Relaxed surfaces of BiSnScO6 (P321)

Miller indices refer to the conventional cell with roughly a = 9.0 Å, c = 4.8 Å. A slab's termination, or an adsorbate's site, needn't be the most stable one. Unless it was free, the lattice is the bulk crystal's, which may come from another functional.

A (10-10) slab (6 Bi, 36 O, 6 Sc and 6 Sn atoms), relaxed in r2SCAN+rVV10:
54
Lattice="4.6864 0 0 0 9.0527 0 0 0 30.0035" pbc="T T F"
O 1.726 1.684 7.402
O 0.972 7.78 7.469
O 1.162 4.699 7.643
Bi 2.243 0.053 8.427
Sn 0.196 6.203 8.428
Sc 2.183 3.31 8.539
O 3.345 7.43 9.13
O 3.55 1.439 9.348
O 3.584 4.708 9.297
O 1.084 6.001 10.234
O 1.223 8.883 10.228
O 1.092 2.911 10.251
Sn 0.003 1.241 11.051
Bi 4.644 4.459 11.084
Sc 2.4 7.275 11.09
O 3.591 2.855 11.847
O 3.518 8.865 11.939
O 3.587 5.945 12.101
O 1.244 1.468 12.737
O 1.062 4.612 12.852
O 1.255 7.463 12.859
Sc 2.329 3.125 13.46
Bi 2.365 9.027 13.697
Sn 0.007 6.12 13.889
O 3.491 1.576 14.45
O 3.443 4.56 14.543
O 3.499 7.57 14.705
O 1.187 3.043 15.299
O 1.243 0.033 15.46
O 1.195 6.102 15.554
Sn 4.679 1.594 16.115
Bi 2.322 4.501 16.307
Sc 2.357 7.651 16.543
O 3.431 2.937 17.145
O 3.625 0.086 17.152
O 3.442 5.994 17.267
O 1.1 1.419 17.903
O 1.169 4.339 18.065
O 1.095 7.381 18.156
Sc 2.287 2.749 18.914
Bi 0.043 8.985 18.92
Sn 4.684 5.767 18.953
O 3.603 1.475 19.769
O 3.463 4.356 19.776
O 3.595 7.438 19.753
O 1.103 0.182 20.706
O 1.137 5.965 20.655
O 1.341 2.904 20.874
Sc 2.503 7.837 21.464
Sn 4.491 1.677 21.576
Bi 2.444 4.58 21.576
O 3.525 0.173 22.36
O 3.715 3.253 22.535
O 2.96 6.211 22.601

A (30-32) slab (18 Bi, 108 O, 18 Sc and 18 Sn atoms), relaxed in r2SCAN+rVV10:
162
Lattice="9.0527 0 0 0 21.0597 0 0 0 26.5184" pbc="T T F"
O 2.923 6.355 7.618
O 2.84 20.647 7.611
O 1.758 15.76 8.431
O 1.745 1.978 8.459
O 4.522 8.865 8.52
O 4.612 1.876 8.554
O 1.592 8.718 8.634
O 8.12 1.34 8.71
O 4.449 16.05 8.677
Bi 4.415 6.879 8.839
Sc 1.268 21.01 8.848
O 7.664 4.487 8.916
O 4.264 11.501 8.926
Bi 4.314 20.922 8.949
Bi 0.056 3.13 8.966
O 1.608 4.533 8.98
Sc 1.456 6.837 9.021
Sc 1.697 13.933 9.008
Sn 2.861 17.332 8.979
Sn 3.278 3.288 9.07
O 4.728 4.701 9.105
Sn 2.901 10.105 9.089
O 1.489 11.735 9.114
O 1.404 18.762 9.067
O 7.493 11.461 9.19
O 4.395 18.784 9.172
O 7.434 18.394 9.398
O 6.222 6.83 9.935
Sc 5.775 11.852 10.109
O 0.004 13.867 10.096
O 6.196 13.951 10.162
O 5.985 20.746 10.187
O 2.779 21.006 10.341
Sc 6.379 4.693 10.447
O 3.026 6.752 10.39
O 8.862 6.878 10.351
O 8.998 20.714 10.405
Bi 8.961 11.705 10.521
O 3.002 13.807 10.491
Bi 4.565 15.215 10.535
Bi 8.988 18.642 10.617
Sn 7.469 1.032 10.72
Sn 7.423 8.352 10.673
Sc 5.897 18.534 10.653
O 5.988 9.733 10.782
O 8.971 2.541 10.941
O 6.106 2.644 10.933
Sn 7.744 15.169 10.866
O 3.147 16.761 10.926
O 2.988 2.775 11.003
O 8.979 9.614 10.968
O 0.167 16.547 10.974
O 6.183 16.477 11.001
O 2.903 9.59 11.069
O 4.484 11.854 11.904
O 4.702 4.866 11.966
O 1.621 4.962 12.02
O 7.468 11.937 12.002
O 1.527 18.811 12.009
O 1.394 11.759 12.055
O 7.526 18.748 12.146
O 4.424 19.039 12.146
O 7.573 4.801 12.195
Bi 4.55 9.827 12.302
Sn 2.862 20.417 12.295
Bi 4.548 2.824 12.396
Sc 1.354 2.953 12.351
Bi 0.03 6.228 12.391
Sn 3.259 6.294 12.391
Sc 1.754 16.748 12.393
Sc 1.32 9.641 12.527
Sn 2.916 13.093 12.529
O 7.589 7.694 12.568
O 4.418 14.601 12.553
O 7.465 0.588 12.73
O 4.45 0.734 12.66
O 1.47 0.794 12.654
O 1.57 7.577 12.659
O 4.694 7.741 12.654
O 1.536 14.678 12.773
O 7.545 14.695 12.784
O 3.019 9.914 13.734
O 6.062 9.931 13.746
O 2.938 2.961 13.788
O 5.996 2.755 13.864
O 8.976 2.815 13.858
O 0.168 16.867 13.864
O 6.096 17.031 13.859
O 8.945 10.007 13.966
Sn 7.443 11.516 13.99
Sc 5.846 14.968 13.991
O 3.063 16.914 13.95
Bi 0.022 0.725 14.122
Sc 6.28 7.86 14.126
Sn 7.785 18.314 14.127
Bi 4.556 18.381 14.127
Sc 5.88 0.595 14.167
Sn 7.388 4.191 14.223
Bi 0.023 14.781 14.217
O 3.046 19.807 14.323
O 8.95 5.57 14.373
O 3 5.861 14.372
O 6.054 5.798 14.509
O 2.941 12.671 14.516
O 5.921 12.849 14.464
O 6.147 19.647 14.498
O 9.011 12.755 14.615
O 0.176 19.743 14.553
O 7.429 15.019 15.449
O 7.515 0.773 15.516
O 1.656 8.131 15.517
O 4.693 8.061 15.544
O 1.58 0.905 15.586
O 4.445 1.008 15.577
O 7.673 7.847 15.592
O 4.453 14.995 15.55
Sn 3.218 9.439 15.653
O 1.462 14.875 15.737
Sn 2.943 2.517 15.799
Sn 2.897 16.257 15.845
Bi 4.462 5.966 15.902
Sc 1.371 6.075 15.865
Bi 0.038 9.393 15.983
O 7.528 10.802 16.027
Bi 4.434 12.904 15.997
O 4.472 3.894 16.113
O 7.552 17.856 16.129
Sc 1.853 19.915 16.071
O 7.305 3.603 16.177
O 4.336 17.731 16.167
O 1.459 3.863 16.331
O 1.67 10.657 16.356
O 4.53 10.742 16.423
Sc 1.248 12.757 16.41
O 1.695 17.778 16.584
O 2.908 6.215 17.121
O 8.921 5.825 17.346
O 2.966 13.147 17.328
Sn 7.804 0.261 17.448
O 6.016 12.873 17.404
Sn 7.428 14.503 17.429
O 0.202 19.908 17.413
O 5.93 5.847 17.452
Sn 7.387 7.276 17.539
Sc 6.224 10.676 17.51
Sc 5.983 17.771 17.497
O 6.134 20.076 17.538
Bi 4.582 0.419 17.552
Bi 8.841 3.687 17.569
O 8.79 13.108 17.592
O 3.137 20.121 17.602
Sc 5.795 3.598 17.67
Bi 8.941 17.729 17.679
O 3.593 2.209 17.809
O 8.975 8.558 17.841
O 6.118 15.891 17.884
O 0.086 1.673 17.965
O 9.049 15.744 17.998
O 6.272 1.571 18.059
O 6.285 8.848 18.087
O 7.366 3.962 18.908
O 7.449 18.254 18.9

A (03-32) slab (18 Bi, 108 O, 18 Sc and 18 Sn atoms), relaxed in r2SCAN+rVV10:
162
Lattice="9.0527 0 0 0 21.0597 0 0 0 26.2544" pbc="T T F"
O 7.226 2.947 7.479
O 6.062 19.321 8.239
O 5.965 11.87 8.308
O 0.15 5.15 8.361
O 3.334 5.203 8.51
O 6.124 5.389 8.462
O 8.781 19.293 8.546
O 5.826 1.041 8.589
O 8.67 12.042 8.557
O 3.248 19.097 8.61
Bi 8.917 3.216 8.71
O 6.207 8.161 8.681
O 5.918 15.477 8.692
Sc 7.367 13.56 8.809
Sc 7.581 20.825 8.755
Sn 5.852 3.348 8.887
Sc 7.915 6.67 8.948
Bi 4.565 6.758 8.918
Bi 4.312 20.739 8.885
O 2.885 1.093 9.036
O 0.056 1.154 8.994
O 3.206 8.234 8.966
O 2.853 14.915 9.05
Sn 6.121 17.477 8.955
O 0.186 7.991 9.081
O 8.787 14.872 9.059
Sn 6.204 10.182 9.174
O 1.421 3.135 10.11
O 1.701 10.386 10.113
O 4.388 3.267 10.196
O 7.432 3.298 10.154
O 4.629 17.247 10.244
O 1.501 17.295 10.221
Sn 1.676 8.357 10.329
Bi 4.418 15.136 10.296
Sn 1.211 15.165 10.307
O 7.53 17.358 10.311
Sc 2.743 4.705 10.371
O 4.579 10.296 10.354
O 7.683 10.053 10.487
Bi 0.031 11.647 10.463
Sc 3.151 11.84 10.504
Bi 0.037 18.756 10.467
Sn 1.583 1.089 10.58
Sc 3.114 18.541 10.639
O 1.545 13.08 10.679
O 7.533 20.289 10.716
O 1.541 6.275 10.787
O 7.462 12.983 10.818
O 4.702 13.117 10.782
O 1.603 20.112 10.809
O 4.615 20.113 10.828
O 4.464 6.098 10.867
O 7.473 6.171 10.903
O 2.878 15.361 11.709
O 5.934 15.186 11.79
O 6.101 1.436 11.879
O 8.893 15.41 11.898
O 0.049 1.397 11.96
O 0.265 8.31 12.013
O 2.998 8.442 12.011
O 3.045 1.258 12.061
O 6.073 8.328 12.064
Sc 7.671 2.947 12.159
Bi 0.035 6.276 12.227
Sn 6.144 20.462 12.187
Bi 4.516 2.746 12.27
Sn 5.833 6.279 12.329
Sn 6.146 13.137 12.348
Sc 7.205 16.747 12.29
Bi 4.585 9.766 12.393
O 2.958 4.088 12.452
O 6.017 4.186 12.474
O 0.124 11.116 12.522
O 3.103 11.287 12.475
O 8.909 18.214 12.479
O 6.015 18.407 12.528
O 0.154 4.212 12.569
Sc 7.765 9.564 12.575
O 6.166 11.094 12.641
O 2.953 18.225 12.68
O 7.48 6.383 13.575
O 1.64 13.515 13.613
O 1.489 6.201 13.727
O 4.65 13.492 13.732
Sc 3.239 15.045 13.68
O 4.68 20.397 13.685
O 4.383 6.394 13.775
O 7.629 13.321 13.779
O 1.491 20.422 13.78
O 7.484 20.521 13.802
Sn 1.62 11.472 13.907
Bi 0.059 14.842 13.861
Sn 1.307 18.33 13.926
Bi 9.043 0.802 13.985
Sc 2.679 7.862 13.964
Bi 4.561 18.332 14.028
Sc 3.145 0.602 14.095
Sn 1.618 4.146 14.067
O 7.571 2.29 14.193
O 7.525 16.166 14.243
O 1.547 16.28 14.19
O 4.792 16.299 14.241
O 4.575 2.152 14.294
O 1.575 2.113 14.376
O 4.367 9.198 14.356
O 7.404 9.248 14.546
O 1.407 9.422 14.464
O 0.089 4.495 15.427
O 6.13 4.496 15.446
O 2.936 11.625 15.436
O 2.946 18.437 15.351
O 8.991 18.51 15.387
O 3.007 4.319 15.538
O 0.176 11.492 15.472
O 6.068 18.334 15.467
Sc 7.64 6.067 15.615
O 6.071 11.528 15.576
Sn 6.11 2.459 15.674
Bi 4.564 5.852 15.787
Sc 7.677 12.768 15.75
Bi 4.558 12.961 15.792
O 3.156 14.556 15.767
O 3.004 7.25 15.943
Sn 5.737 9.443 15.947
O 0.053 14.313 15.9
Sn 6.203 16.251 15.926
Sc 7.269 19.904 15.884
O 6.027 7.313 16.034
O 0.103 7.362 16.011
Bi 8.945 9.472 15.959
O 2.906 0.251 16.101
O 8.915 0.282 16.059
O 5.947 0.414 16.145
O 6.227 14.222 16.142
Sn 1.677 14.426 17.08
O 7.412 2.456 17.218
O 4.26 9.737 17.195
O 7.38 9.693 17.205
O 4.712 16.617 17.174
O 4.582 2.395 17.261
Sn 1.595 7.131 17.3
O 7.732 16.374 17.288
Bi 0.039 17.851 17.336
Sc 3.389 17.939 17.306
Sn 1.326 0.201 17.368
Bi 8.839 3.869 17.37
Sc 2.841 11.048 17.446
Bi 4.39 0.332 17.544
Sc 3.055 3.784 17.499
O 7.775 5.512 17.645
O 1.392 9.132 17.562
O 1.68 16.447 17.573
O 1.3 2.508 17.665
O 4.255 5.316 17.709
O 4.143 12.567 17.698
O 7.86 19.405 17.744
O 1.597 19.22 17.792
O 1.439 12.738 17.946
O 4.676 19.459 17.894
O 1.535 5.288 18.015
O 2.7 0.601 18.776

A (10-10) slab (6 Bi, 36 O, 6 Sc and 6 Sn atoms), relaxed in r2SCAN+rVV10 with the first 24 atoms held:
54
Lattice="4.6864 0 0 0 9.0527 0 0 0 29.9172" pbc="T T F"
O 3.597 4.675 11.842
O 3.448 7.493 11.828
O 3.448 1.497 11.936
O 1.089 5.986 12.598
O 1.194 8.895 12.764
O 1.089 2.918 12.856
Sn 0 1.269 13.613
Bi 0 4.526 13.613
Sc 2.343 7.26 13.613
O 3.597 2.918 14.369
O 3.492 8.895 14.461
O 3.597 5.986 14.627
O 1.238 1.497 15.29
O 1.089 4.675 15.384
O 1.238 7.493 15.398
Sc 2.343 3.16 15.98
Bi 2.365 0 16.226
Sn 0 6.155 16.433
O 3.492 1.607 16.972
O 3.448 4.589 17.075
O 3.492 7.603 17.245
O 1.194 3.077 17.821
O 1.238 0.062 17.99
O 1.194 6.133 18.093
O 1.643 6.068 7.203
O 0.871 0.161 7.568
O 0.981 3.105 7.579
Sc 2.079 7.809 8.12
Bi 2.229 4.534 8.358
Sn 0.103 1.609 8.655
O 3.54 6.085 9.083
O 3.369 0.115 9.186
O 3.385 3.01 9.283
O 1.174 7.599 9.983
O 1.234 4.598 10.174
O 1.159 1.612 10.365
Sn 4.654 6.14 10.779
Bi 2.336 9.052 11.004
Sc 2.34 3.169 11.245
Sn 0.02 1.61 18.666
Bi 2.315 4.523 18.826
Sc 2.321 7.709 19.073
O 3.643 0.097 19.661
O 3.482 2.975 19.654
O 3.475 6.063 19.66
O 1.067 1.491 20.58
O 1.316 4.443 20.656
O 1.181 7.45 20.749
Sn 4.619 5.822 21.312
Bi 4.601 9.045 21.495
Sc 2.666 2.911 21.552
O 3.737 4.366 22.26
O 3.871 7.372 22.42
O 3.434 1.312 22.458

A (10-10) slab (9 Bi, 54 O, 9 Sc and 9 Sn atoms), relaxed in r2SCAN+rVV10 with the first 33 atoms held:
81
Lattice="4.6864 0 0 0 9.0527 0 0 0 37.757" pbc="T T F"
O 3.597 2.918 14.369
O 3.492 8.895 14.461
O 3.597 5.986 14.627
O 1.238 1.497 15.29
O 1.089 4.675 15.384
O 1.238 7.493 15.398
Sc 2.343 3.16 15.98
Bi 2.365 0 16.226
Sn 0 6.155 16.433
O 3.492 1.607 16.972
O 3.448 4.589 17.075
O 3.492 7.603 17.245
O 1.194 3.077 17.821
O 1.238 0.062 17.99
O 1.194 6.133 18.093
Sn 0 1.629 18.632
Bi 2.321 4.526 18.839
Sc 2.343 7.686 19.085
O 3.597 0.149 19.681
O 3.448 2.967 19.668
O 3.448 6.023 19.775
O 1.089 1.459 20.438
O 1.194 4.369 20.604
O 1.089 7.444 20.696
Bi 0 0 21.453
Sc 2.343 2.733 21.453
Sn 0 5.796 21.453
O 3.597 7.444 22.209
O 3.492 4.369 22.301
O 3.597 1.459 22.467
O 1.238 6.023 23.13
O 1.089 0.149 23.224
O 1.238 2.967 23.238
O 1.629 6.062 7.203
O 0.863 0.156 7.566
O 0.971 3.097 7.576
Sc 2.066 7.802 8.122
Bi 2.217 4.527 8.355
Sn 0.096 1.602 8.654
O 3.528 6.076 9.08
O 3.362 0.109 9.183
O 3.376 3.003 9.279
O 1.164 7.594 9.985
O 1.222 4.591 10.173
O 1.151 1.604 10.367
Sn 4.639 6.131 10.776
Bi 2.335 9.047 11.003
Sc 2.332 3.161 11.242
O 3.583 4.656 11.848
O 3.438 7.485 11.824
O 3.452 1.501 11.936
O 1.064 5.995 12.591
O 1.198 8.891 12.764
O 1.099 2.925 12.867
Sn 0.004 1.27 13.611
Bi 4.686 4.526 13.614
Sc 2.327 7.252 13.616
Sc 2.346 7.676 23.822
Bi 2.372 4.533 24.065
Sn 4.676 1.631 24.268
O 3.492 6.131 24.845
O 3.435 0.054 24.91
O 3.477 3.075 25.069
O 1.179 7.58 25.681
O 1.231 4.6 25.83
O 1.17 1.597 25.93
Sn 0.01 6.127 26.532
Bi 2.298 9.039 26.664
Sc 2.296 3.177 26.908
O 3.454 1.53 27.497
O 3.627 4.606 27.51
O 3.466 7.495 27.507
O 1.049 6.004 28.439
O 1.3 8.961 28.496
O 1.159 2.914 28.587
Sn 4.6 1.284 29.149
Bi 4.579 4.503 29.347
Sc 2.646 7.43 29.4
O 3.719 8.884 30.105
O 3.857 2.827 30.269
O 3.413 5.827 30.306

A (30-32) slab (27 Bi, 162 O, 27 Sc and 27 Sn atoms), relaxed in r2SCAN+rVV10 with the first 83 atoms held:
243
Lattice="9.0527 0 0 0 21.0597 0 0 0 31.7521" pbc="T T F"
O 7.446 0.59 12.778
O 2.919 2.959 13.74
O 8.99 2.853 13.776
O 3.029 9.808 13.835
O 6.085 9.888 13.763
O 0.157 16.922 13.809
O 6.135 17.061 13.826
O 5.976 2.756 13.922
O 8.904 9.977 13.883
Sn 7.424 11.486 13.993
Sc 5.893 15.024 13.967
O 3.067 16.869 13.998
Bi 0 0.787 14.115
Sc 6.319 7.821 14.131
Bi 0 14.856 14.148
Bi 4.526 18.351 14.131
Sn 7.783 18.351 14.131
Sc 5.893 0.618 14.296
Sn 7.424 4.157 14.27
O 5.976 12.887 14.341
O 3.067 19.834 14.265
O 8.904 5.665 14.38
O 3.029 5.835 14.428
O 6.135 19.641 14.437
O 6.085 5.755 14.5
O 2.919 12.684 14.522
O 8.99 12.79 14.487
O 0.157 19.78 14.454
O 1.559 0.923 15.507
O 4.464 14.947 15.521
O 7.446 15.053 15.485
O 7.556 0.842 15.579
O 4.377 1.012 15.628
O 4.684 7.957 15.554
O 1.608 8.096 15.57
Sn 2.898 2.52 15.738
Sc 1.367 6.059 15.712
O 7.593 7.903 15.743
O 1.45 14.85 15.667
Bi 4.526 5.89 15.892
Bi 0 9.386 15.876
Sn 3.257 9.386 15.876
Bi 4.526 12.881 15.86
Sc 1.793 19.916 15.876
O 7.593 10.868 16.009
Sc 1.367 12.712 16.04
Sn 2.898 16.251 16.015
O 1.45 3.921 16.085
O 4.377 17.76 16.125
O 4.464 3.824 16.231
O 1.608 10.676 16.182
O 4.684 10.815 16.199
O 1.559 17.849 16.245
O 7.556 17.929 16.173
O 7.446 3.718 16.267
O 2.919 6.087 17.23
O 8.99 5.981 17.266
O 3.029 12.936 17.324
O 6.085 13.017 17.252
O 0.157 20.051 17.298
O 6.135 20.19 17.315
O 5.976 5.885 17.412
O 8.904 13.106 17.372
Sn 7.424 14.614 17.482
Sc 5.893 18.153 17.456
O 3.067 19.997 17.487
Bi 4.526 0.42 17.621
Sn 7.783 0.42 17.621
Bi 0 3.916 17.604
Sc 6.319 10.95 17.621
Bi 0 17.984 17.637
O 3.067 1.903 17.754
Sc 5.893 3.747 17.785
Sn 7.424 7.286 17.759
O 5.976 16.015 17.83
O 6.135 1.71 17.926
O 0.157 1.849 17.943
O 8.904 8.794 17.869
O 3.029 8.964 17.918
O 6.085 8.883 17.99
O 2.919 15.813 18.012
O 8.99 15.919 17.976
O 7.446 18.182 18.974
O 2.941 6.332 7.629
O 2.853 20.636 7.595
O 1.747 1.964 8.434
O 1.765 15.747 8.428
O 4.625 1.869 8.532
O 4.548 8.848 8.541
O 1.626 8.702 8.647
O 8.109 1.316 8.703
O 4.452 16.035 8.656
Sc 1.282 20.992 8.838
Bi 0.046 3.105 8.932
O 7.669 4.483 8.919
Bi 4.431 6.863 8.853
Bi 4.335 20.911 8.926
Sn 3.284 3.276 9.05
O 1.604 4.512 8.987
Sc 1.47 6.822 9.018
O 4.289 11.483 8.98
Sc 1.708 13.918 8.996
Sn 2.87 17.324 8.972
O 4.739 4.688 9.116
Sn 2.93 10.087 9.122
O 1.508 11.713 9.133
O 1.417 18.757 9.057
O 7.495 11.405 9.218
O 4.411 18.776 9.162
O 7.448 18.396 9.389
O 6.234 6.82 9.957
O 0.016 13.844 10.082
Sc 5.798 11.825 10.173
O 6.217 13.939 10.156
O 5.985 20.745 10.199
O 8.871 6.878 10.346
O 2.802 21.014 10.32
O 3.034 6.733 10.399
O 9.014 20.712 10.406
Sc 6.394 4.68 10.46
Bi 8.975 11.677 10.534
O 3.026 13.794 10.47
Bi 4.588 15.21 10.516
Bi 8.999 18.634 10.616
Sn 7.481 1.011 10.741
Sn 7.42 8.36 10.692
Sc 5.914 18.542 10.664
O 5.964 9.713 10.843
Sn 7.77 15.18 10.813
O 8.967 2.532 10.91
O 6.125 2.63 10.947
O 3.167 16.747 10.912
O 3.022 2.758 10.977
O 9.005 9.589 10.981
O 0.199 16.541 10.957
O 6.202 16.476 10.969
O 2.919 9.559 11.101
O 4.713 4.844 11.987
O 4.472 11.835 11.965
O 7.465 11.913 11.994
O 1.558 18.81 11.981
O 1.648 4.949 12.05
O 1.424 11.742 12.067
O 7.535 18.757 12.126
O 4.415 19.008 12.134
O 7.584 4.782 12.209
Sc 1.377 2.921 12.282
Sn 2.881 20.431 12.27
Bi 4.569 2.795 12.398
Bi 0.036 6.203 12.36
Sn 3.281 6.278 12.397
Bi 4.53 9.802 12.385
Sc 1.808 16.772 12.406
Sc 1.367 9.611 12.546
Sn 2.914 13.115 12.49
O 4.432 14.605 12.544
O 1.461 0.793 12.63
O 7.61 7.676 12.575
O 4.477 0.727 12.705
O 1.588 7.537 12.7
O 4.722 7.699 12.675
O 1.536 14.688 12.731
O 7.542 14.719 12.74
O 1.536 4.083 19.021
O 7.542 4.053 19.012
O 4.477 18.044 19.047
O 4.722 11.072 19.077
O 1.588 11.234 19.052
O 1.461 17.978 19.122
O 4.432 4.166 19.208
Sc 1.367 9.161 19.206
O 7.61 11.095 19.177
Sc 1.808 1.999 19.346
Sn 2.914 5.657 19.262
Bi 4.53 8.969 19.367
Sn 3.281 12.494 19.355
Bi 0.036 12.568 19.392
Bi 4.569 15.977 19.354
O 7.584 13.99 19.543
Sc 1.377 15.851 19.47
Sn 2.881 19.4 19.483
O 7.535 0.014 19.626
O 4.415 20.823 19.618
O 1.424 7.03 19.685
O 1.648 13.823 19.702
O 4.472 6.936 19.787
O 7.465 6.858 19.759
O 4.713 13.927 19.765
O 1.558 21.021 19.771
O 2.919 9.213 20.651
O 3.167 2.025 20.84
O 0.199 2.23 20.795
O 6.202 2.296 20.783
O 9.005 9.183 20.771
O 3.022 16.014 20.775
O 6.125 16.141 20.805
O 8.967 16.24 20.842
Sn 7.77 3.591 20.939
O 5.964 9.058 20.909
Sn 7.481 17.761 21.011
Bi 8.999 0.138 21.136
Sc 5.914 0.229 21.088
Sn 7.42 10.411 21.06
Bi 4.588 3.562 21.236
Bi 8.975 7.094 21.218
O 3.026 4.977 21.282
Sc 6.394 14.092 21.293
O 9.014 19.119 21.346
O 8.871 11.893 21.406
O 3.034 12.038 21.353
O 2.802 18.817 21.432
O 6.217 4.832 21.596
Sc 5.798 6.946 21.58
O 5.985 19.086 21.553
O 0.016 4.927 21.671
O 6.234 11.952 21.795
O 7.448 0.376 22.363
O 7.495 7.366 22.534
O 1.508 7.058 22.619
Sn 2.93 8.685 22.631
O 4.739 14.084 22.636
O 4.411 21.055 22.59
O 1.417 0.014 22.695
Sc 1.47 11.949 22.734
Sn 3.284 15.495 22.702
Sn 2.87 1.447 22.781
Sc 1.708 4.853 22.756
O 4.289 7.289 22.773
O 1.604 14.259 22.765
O 7.669 14.288 22.833
Bi 0.046 15.666 22.821
Bi 4.335 18.92 22.827
Bi 4.431 11.908 22.899
Sc 1.282 18.839 22.914
O 8.109 17.455 23.05
O 4.452 2.736 23.097
O 1.626 10.07 23.105
O 4.548 9.923 23.211
O 4.625 16.902 23.22
O 1.765 3.025 23.324
O 1.747 16.808 23.318
O 2.941 12.44 24.123
O 2.853 19.195 24.157

A (10-10) slab (9 Bi, 54 O, 9 Sc and 9 Sn atoms), relaxed in r2SCAN+rVV10 with the first 33 atoms held:
81
Lattice="4.6864 0 0 0 9.0527 0 0 0 37.8433" pbc="T T F"
O 3.492 1.607 14.441
O 3.448 4.589 14.544
O 3.492 7.603 14.714
O 1.194 3.077 15.29
O 1.238 0.062 15.46
O 1.194 6.133 15.562
Sn 0 1.629 16.101
Bi 2.321 4.526 16.308
Sc 2.343 7.686 16.554
O 3.448 2.967 17.137
O 3.597 0.149 17.151
O 3.448 6.023 17.245
O 1.089 1.459 17.907
O 1.194 4.369 18.073
O 1.089 7.444 18.165
Bi 0 0 18.922
Sc 2.343 2.733 18.922
Sn 0 5.796 18.922
O 3.597 7.444 19.678
O 3.492 4.369 19.77
O 3.597 1.459 19.936
O 1.238 6.023 20.599
O 1.089 0.149 20.693
O 1.238 2.967 20.707
Sc 2.343 7.686 21.289
Bi 2.365 4.526 21.535
Sn 0 1.629 21.742
O 3.492 6.133 22.281
O 3.448 0.062 22.384
O 3.492 3.077 22.553
O 1.194 7.603 23.13
O 1.238 4.589 23.299
O 1.194 1.607 23.402
O 1.728 1.717 7.406
O 0.975 7.812 7.469
O 1.165 4.732 7.644
Bi 2.245 0.085 8.43
Sn 0.198 6.236 8.428
Sc 2.186 3.343 8.542
O 3.347 7.462 9.131
O 3.553 1.471 9.35
O 3.587 4.741 9.299
O 1.087 6.034 10.234
O 1.225 8.914 10.23
O 1.095 2.945 10.253
Sn 0.006 1.273 11.052
Bi 4.647 4.494 11.086
Sc 2.402 7.307 11.092
O 3.594 2.888 11.844
O 3.52 8.897 11.939
O 3.588 5.978 12.104
O 1.246 1.499 12.738
O 1.063 4.647 12.853
O 1.255 7.494 12.861
Sc 2.334 3.16 13.454
Bi 2.366 0.004 13.697
Sn 0.006 6.154 13.896
Sn 4.681 6.154 23.947
Bi 2.321 0.004 24.147
Sc 2.352 3.16 24.389
O 3.623 4.647 24.99
O 3.432 7.494 24.982
O 3.44 1.499 25.105
O 1.098 5.978 25.739
O 1.166 8.897 25.904
O 1.092 2.888 25.999
Sn 4.681 1.273 26.791
Bi 0.039 4.494 26.758
Sc 2.285 7.307 26.751
O 3.591 2.945 27.59
O 3.6 6.034 27.609
O 3.461 8.914 27.613
O 1.134 1.471 28.493
O 1.099 4.741 28.545
O 1.339 7.462 28.712
Sc 2.501 3.343 29.301
Bi 2.442 0.085 29.413
Sn 4.488 6.236 29.415
O 3.521 4.732 30.2
O 2.958 1.717 30.438
O 3.711 7.812 30.374
